Relaxed point defects in Te7Be4Mg3 (P3m1)

Each is one defect in a periodic cell, named by the atoms that it adds and removes. Nearby atoms may have rearranged, and its site needn't be the most stable one. Unless it was free, the lattice is the bulk crystal's, which may come from another functional.

Li in place of one Be atom (Be27LiMg21Te49, charge -1), relaxed in r2SCAN:
98
Lattice="8.2484 7.1434 0 10.3105 -3.5717 0 -4.1242 0 -23.6581" pbc="T T T"
Te -0.102 -0.035 -23.601
Te 6.272 3.469 -23.6
Te 2.071 3.565 -23.59
Te 10.36 3.648 -23.607
Li 6.188 -1.197 -22.96
Be 2.018 -1.13 -22.703
Be 0.041 2.384 -22.71
Be 4.113 2.403 -22.711
Be 8.338 2.377 -22.707
Be 12.373 2.352 -22.708
Be 6.172 5.88 -22.706
Te 2.06 -1.186 -20.3
Te 6.185 -1.2 -20.309
Te -0.007 2.365 -20.303
Te 4.135 2.363 -20.304
Te 8.269 2.364 -20.301
Te 12.375 2.378 -20.301
Te 6.173 5.931 -20.3
Be 4.164 -2.352 -19.492
Be 8.206 -2.362 -19.494
Be 6.198 1.143 -19.495
Be 2.061 1.198 -19.494
Be 10.324 1.19 -19.495
Be 4.123 4.752 -19.496
Be 8.25 4.763 -19.499
Te 4.117 -2.389 -17.068
Te 8.253 -2.393 -17.069
Te 2.065 1.187 -17.068
Te 6.192 1.19 -17.069
Te 10.311 1.183 -17.07
Te 4.121 4.754 -17.071
Te 8.247 4.752 -17.074
Be 0.001 0.004 -16.264
Be 4.132 0.004 -16.264
Be 8.25 0 -16.263
Be 2.062 3.576 -16.26
Be 6.187 3.573 -16.261
Be 10.314 3.577 -16.259
Be 14.435 3.578 -16.266
Te -0.001 -0.001 -13.846
Te 4.124 -0.001 -13.846
Te 8.25 -0.006 -13.844
Te 2.059 3.566 -13.842
Te 6.183 3.572 -13.843
Te 10.306 3.566 -13.841
Te 14.433 3.568 -13.848
Be 2.061 -1.182 -13.041
Be 6.188 -1.183 -13.042
Be 10.312 -1.185 -13.029
Be 4.124 2.389 -13.037
Be 8.246 2.385 -13.04
Be 12.373 2.385 -13.039
Be 6.188 5.962 -13.036
Te 2.052 -1.187 -10.647
Te 6.184 -1.189 -10.648
Te 10.305 -1.189 -10.629
Te 4.112 2.389 -10.643
Te 8.239 2.376 -10.646
Te 12.363 2.374 -10.645
Te 6.187 5.952 -10.641
Mg 8.238 -2.381 -9.282
Mg 2.06 1.191 -9.28
Mg 6.174 1.193 -9.292
Mg 10.301 1.196 -9.283
Mg 4.121 4.771 -9.29
Mg 8.248 4.756 -9.289
Mg 12.367 4.764 -9.298
Te 0.011 0.015 -7.17
Te 4.136 0.007 -7.242
Te 8.267 0.011 -7.175
Te 12.384 0.005 -7.175
Te 6.2 3.58 -7.223
Te 10.327 3.579 -7.237
Te 14.446 3.583 -7.237
Mg 8.239 -2.383 -5.711
Mg 2.095 1.183 -5.712
Mg 6.177 1.2 -5.731
Mg 10.323 1.218 -5.714
Mg 14.459 1.209 -5.732
Mg 8.265 4.749 -5.732
Mg 12.381 4.768 -5.74
Te 6.153 -1.201 -3.706
Te 4.159 2.325 -3.688
Te 8.264 2.434 -3.688
Te 12.367 2.395 -3.706
Te 16.424 2.366 -3.692
Te 10.316 5.944 -3.701
Te 10.294 -1.193 -3.543
Mg 8.168 -2.411 -2.185
Mg 14.376 1.131 -2.197
Mg 2.11 1.158 -2.177
Mg 6.265 1.173 -2.197
Mg 10.317 1.262 -2.186
Mg 8.208 4.841 -2.202
Mg 12.359 4.762 -2.181
Te 7.998 0.135 -0.101
Te 12.628 0.112 -0.11
Te 8.248 6.851 -0.095
